Relaxed structures: P6/mmm NdGa2(0001) on I-42d SiO2(110)

5 cells of NdGa2(0001) on 3 of SiO2(110), with [1-100] along [001]; the film is strained by −0.4% and −2.0% in the plane and +1.8% along its normal. The learned potential PET-MAD placed the film on the substrate, for up to three pairs of terminations. DFT then relaxed up to 6 Å on each side of the interface, with the rest of the substrate held and the rest of the film rigid, and the same atoms of each slab alone.

The interface (30 Ga, 15 Nd, 66 O and 33 Si atoms), relaxed in r2SCAN+rVV10:
144
Lattice="-5.2997 5.0174 0 -4.4754 -10.0349 0 0 0 44.8" pbc="T T F"
O -3.749 -7.956 6.955
O -4.024 -2.938 6.955
O -4.299 2.079 6.955
Si -7.87 -2.54 7.81
Si -2.845 -2.54 7.81
Si -3.119 2.477 7.81
O -7.005 -6.091 8.089
O -7.28 -1.074 8.089
O -2.255 -1.074 8.089
O -7.041 -3.53 8.776
O -2.016 -3.53 8.776
O -2.291 1.488 8.776
Si -7.246 -5.047 9.299
Si -7.521 -0.03 9.299
Si -2.496 -0.03 9.299
O -8.75 -5.293 9.831
O -3.725 -5.293 9.831
O -4 -0.275 9.831
O -6.236 -5.298 10.527
O -6.51 -0.281 10.527
O -1.485 -0.281 10.527
Si -9.763 -5.018 11.053
Si -4.739 -5.018 11.053
Si -5.013 0 11.053
O -4.287 -8.507 11.541
O -4.562 -3.489 11.541
O -4.837 1.528 11.541
O -4.425 -6.001 12.292
O -4.7 -0.984 12.292
O -4.975 4.034 12.292
Si -4.613 -7.526 12.783
Si -4.888 -2.509 12.783
Si -5.162 2.509 12.783
O -6.125 -7.797 13.274
O -6.4 -2.779 13.274
O -1.375 -2.779 13.274
O -3.613 -7.797 14.019
O -3.888 -2.779 14.019
O -4.162 2.238 14.019
Si -7.4 -2.509 14.51
Si -2.375 -2.509 14.51
Si -2.65 2.509 14.51
O -6.938 -6.001 15.001
O -7.213 -0.984 15.001
O -2.188 -0.984 15.001
O -7.075 -3.492 15.747
O -2.05 -3.492 15.747
O -2.325 1.525 15.747
Si -7.263 -5.017 16.238
Si -2.238 -5.017 16.238
Si -2.513 0 16.238
O -8.775 -5.288 16.728
O -3.75 -5.288 16.728
O -4.025 -0.271 16.728
O -6.263 -5.288 17.474
O -6.537 -0.271 17.474
O -1.512 -0.271 17.474
Si -4.75 -5.017 17.965
Si -5.025 0 17.965
Si 0 0 17.965
O -4.288 -8.51 18.456
O -4.563 -3.492 18.456
O -4.837 1.525 18.456
O -4.425 -6.001 19.201
O -4.7 -0.984 19.201
O -4.975 4.034 19.201
Si -4.613 -7.526 19.692
Si -4.888 -2.509 19.692
Si -5.162 2.509 19.692
O -6.123 -7.851 20.15
O -6.394 -2.858 20.155
O -1.365 -2.686 20.268
O -3.618 -7.826 20.921
O -3.894 -2.728 20.938
O -4.138 2.238 20.916
Si -7.095 -7.544 21.396
Si -7.395 -2.574 21.385
Si -2.401 -2.49 21.498
O -6.81 -6.016 21.845
O -7.168 -1.031 21.805
O -2.27 -1.03 22.183
O -2.129 -3.583 22.647
O -7.102 -3.539 22.647
O -2.286 1.549 22.663
Si -2.382 -5.123 23.022
Si -7.29 -5.087 23.076
Si -2.542 0.096 23.317
O -8.836 -5.417 23.388
O -3.932 -5.427 23.355
O -4.063 0.092 23.887
O -6.785 -0.448 24.341
O -6.354 -5.366 24.408
O -1.431 -0.09 24.534
Si -5.301 3.865 24.544
Si -5.16 -0.952 24.637
Si -4.715 -5.805 24.768
O -4.321 -4.592 25.871
O -9.026 -5.586 25.955
O -5.229 -0.338 26.216
Nd -5.273 -9.035 26.797
Nd -3.923 -2.384 26.801
Nd -7.678 -0.909 26.803
Nd -6.81 -5.061 26.853
Nd -5.002 1.954 26.857
Ga -7.189 -7.386 28.797
Ga -1.492 -1.362 28.808
Ga -1.993 -3.753 28.913
Ga -8.418 -3.367 28.883
Ga -6.075 -2.744 28.906
Ga -4.872 -6.718 29.067
Ga -3.228 0.29 29.084
Ga -8.964 -5.725 29.323
Ga -4.314 -4.401 29.321
Ga -5.549 -0.399 29.366
Nd -5.438 -9.044 31.178
Nd -6.637 -5.05 31.204
Nd -3.724 -2.051 31.18
Nd -7.866 -1.09 31.201
Nd -5.012 1.969 31.199
Ga -7.178 -7.396 33.33
Ga -4.862 -6.737 33.33
Ga -8.937 -5.733 33.33
Ga -4.328 -4.386 33.33
Ga -2.012 -3.726 33.33
Ga -8.403 -3.382 33.33
Ga -6.087 -2.723 33.33
Ga -1.478 -1.375 33.33
Ga -5.553 -0.372 33.33
Ga -3.237 0.288 33.33
Nd -5.401 -9.076 35.575
Nd -6.625 -5.062 35.575
Nd -3.775 -2.052 35.575
Nd -7.85 -1.048 35.575
Nd -5 1.962 35.575
Ga -7.177 -7.409 37.587
Ga -4.859 -6.747 37.586
Ga -8.934 -5.744 37.586
Ga -4.327 -4.398 37.587
Ga -2.009 -3.737 37.586
Ga -8.402 -3.395 37.587
Ga -6.084 -2.733 37.586
Ga -1.477 -1.388 37.587
Ga -5.552 -0.384 37.587
Ga -3.234 0.277 37.586

The strained slab of P6/mmm NdGa2(0001) alone (30 Ga and 15 Nd atoms), relaxed in r2SCAN+rVV10:
45
Lattice="-5.2997 5.0174 0 -4.4754 -10.0349 0 0 0 24" pbc="T T F"
Nd -3.8 -2.054 6.85
Nd -5.425 -9.078 6.851
Nd -6.651 -5.064 6.85
Nd -7.875 -1.051 6.85
Nd -5.026 1.96 6.85
Ga -7.191 -7.409 8.79
Ga -4.341 -4.398 8.795
Ga -8.416 -3.395 8.79
Ga -1.491 -1.388 8.793
Ga -5.566 -0.384 8.79
Ga -4.878 -6.747 8.927
Ga -8.953 -5.745 8.927
Ga -2.029 -3.737 8.927
Ga -6.102 -2.734 8.926
Ga -3.253 0.276 8.927
Nd -5.415 -9.096 11.048
Nd -6.64 -5.082 11.048
Nd -3.79 -2.071 11.047
Nd -7.864 -1.068 11.048
Nd -5.014 1.942 11.048
Ga -7.184 -7.413 13.163
Ga -4.869 -6.754 13.163
Ga -8.944 -5.75 13.163
Ga -4.334 -4.403 13.163
Ga -2.018 -3.743 13.163
Ga -8.409 -3.399 13.163
Ga -6.093 -2.74 13.163
Ga -1.484 -1.393 13.163
Ga -5.559 -0.389 13.163
Ga -3.243 0.271 13.163
Nd -5.407 -9.093 15.408
Nd -6.632 -5.079 15.408
Nd -3.782 -2.069 15.408
Nd -7.857 -1.065 15.408
Nd -5.007 1.945 15.408
Ga -7.184 -7.426 17.42
Ga -4.866 -6.764 17.419
Ga -8.941 -5.761 17.419
Ga -4.333 -4.416 17.42
Ga -2.015 -3.754 17.419
Ga -8.408 -3.412 17.42
Ga -6.09 -2.751 17.419
Ga -1.483 -1.405 17.42
Ga -5.558 -0.402 17.42
Ga -3.24 0.26 17.419
